Relaxed surfaces of BTi2NPtAu (P-3m1)

Miller indices refer to the conventional cell with roughly a = 3.0 Å, c = 18.6 Å. A slab's termination, or an adsorbate's site, needn't be the most stable one. Unless it was free, the lattice is the bulk crystal's, which may come from another functional.

A (0001) slab with F added as an adsorbate (Au6B6FN6Pt6Ti12), relaxed in r2SCAN with the first 30 atoms held:
37
Lattice="0 5.1618 0 -4.4703 2.5809 0 0 0 31.4568" pbc="T T F"
Au -1.49 0.86 6.108
Au -2.98 3.441 6.108
Au 0 3.441 6.108
Pt 0 0 8.472
Pt -1.49 2.581 8.472
Pt -2.98 5.162 8.472
Ti -2.98 1.721 10.472
Ti 0 1.721 10.472
Ti -1.49 4.302 10.472
N -1.49 0.86 11.569
N -2.98 3.441 11.569
N 0 3.441 11.569
Ti 0 0 12.846
Ti -1.49 2.581 12.846
Ti -2.98 5.162 12.846
B -1.49 0.86 14.496
B -2.98 1.721 14.461
B 0 1.721 14.461
B -2.98 3.441 14.496
B 0 3.441 14.496
B -1.49 4.302 14.461
Ti 0 0 16.111
Ti -1.49 2.581 16.111
Ti -2.98 5.162 16.111
N -2.98 1.721 17.388
N 0 1.721 17.388
N -1.49 4.302 17.388
Ti -1.49 0.86 18.485
Ti -2.98 3.441 18.485
Ti 0 3.441 18.485
Pt -4.432 2.559 20.496
Pt -1.49 2.625 20.496
Pt -3.018 5.14 20.496
Au -3.178 1.835 22.864
Au -1.487 4.067 22.864
Au -4.266 4.416 22.864
F -1.482 0.856 24.147

A (0001) slab with F added as an adsorbate (Au6B6FN6Pt6Ti12), relaxed in r2SCAN with the first 30 atoms held:
37
Lattice="0 5.1618 0 -4.4703 2.5809 0 0 0 31.4568" pbc="T T F"
Au -1.49 0.86 6.108
Au -2.98 3.441 6.108
Au 0 3.441 6.108
Pt 0 0 8.472
Pt -1.49 2.581 8.472
Pt -2.98 5.162 8.472
Ti -2.98 1.721 10.472
Ti 0 1.721 10.472
Ti -1.49 4.302 10.472
N -1.49 0.86 11.569
N -2.98 3.441 11.569
N 0 3.441 11.569
Ti 0 0 12.846
Ti -1.49 2.581 12.846
Ti -2.98 5.162 12.846
B -1.49 0.86 14.496
B -2.98 1.721 14.461
B 0 1.721 14.461
B -2.98 3.441 14.496
B 0 3.441 14.496
B -1.49 4.302 14.461
Ti 0 0 16.111
Ti -1.49 2.581 16.111
Ti -2.98 5.162 16.111
N -2.98 1.721 17.388
N 0 1.721 17.388
N -1.49 4.302 17.388
Ti -1.49 0.86 18.485
Ti -2.98 3.441 18.485
Ti 0 3.441 18.485
Pt 0 0 20.491
Pt -1.49 2.581 20.486
Pt -2.98 5.162 20.486
Au -2.821 1.629 22.871
Au 0 1.904 22.871
Au -1.649 4.21 22.871
F 0 0 24.27

A (0001) slab with F added as an adsorbate (Au6B6FN6Pt6Ti12), relaxed in r2SCAN with the first 30 atoms held:
37
Lattice="0 5.1618 0 -4.4703 2.5809 0 0 0 31.4568" pbc="T T F"
Au -1.49 0.86 6.108
Au -2.98 3.441 6.108
Au 0 3.441 6.108
Pt 0 0 8.472
Pt -1.49 2.581 8.472
Pt -2.98 5.162 8.472
Ti -2.98 1.721 10.472
Ti 0 1.721 10.472
Ti -1.49 4.302 10.472
N -1.49 0.86 11.569
N -2.98 3.441 11.569
N 0 3.441 11.569
Ti 0 0 12.846
Ti -1.49 2.581 12.846
Ti -2.98 5.162 12.846
B -1.49 0.86 14.496
B -2.98 1.721 14.461
B 0 1.721 14.461
B -2.98 3.441 14.496
B 0 3.441 14.496
B -1.49 4.302 14.461
Ti 0 0 16.111
Ti -1.49 2.581 16.111
Ti -2.98 5.162 16.111
N -2.98 1.721 17.388
N 0 1.721 17.388
N -1.49 4.302 17.388
Ti -1.49 0.86 18.485
Ti -2.98 3.441 18.485
Ti 0 3.441 18.485
Pt 0 0.017 20.502
Pt -1.476 2.573 20.502
Pt -2.995 5.153 20.502
Au -2.98 1.721 22.847
Au 0 1.721 22.845
Au -1.49 4.302 22.847
F 0 1.721 24.863
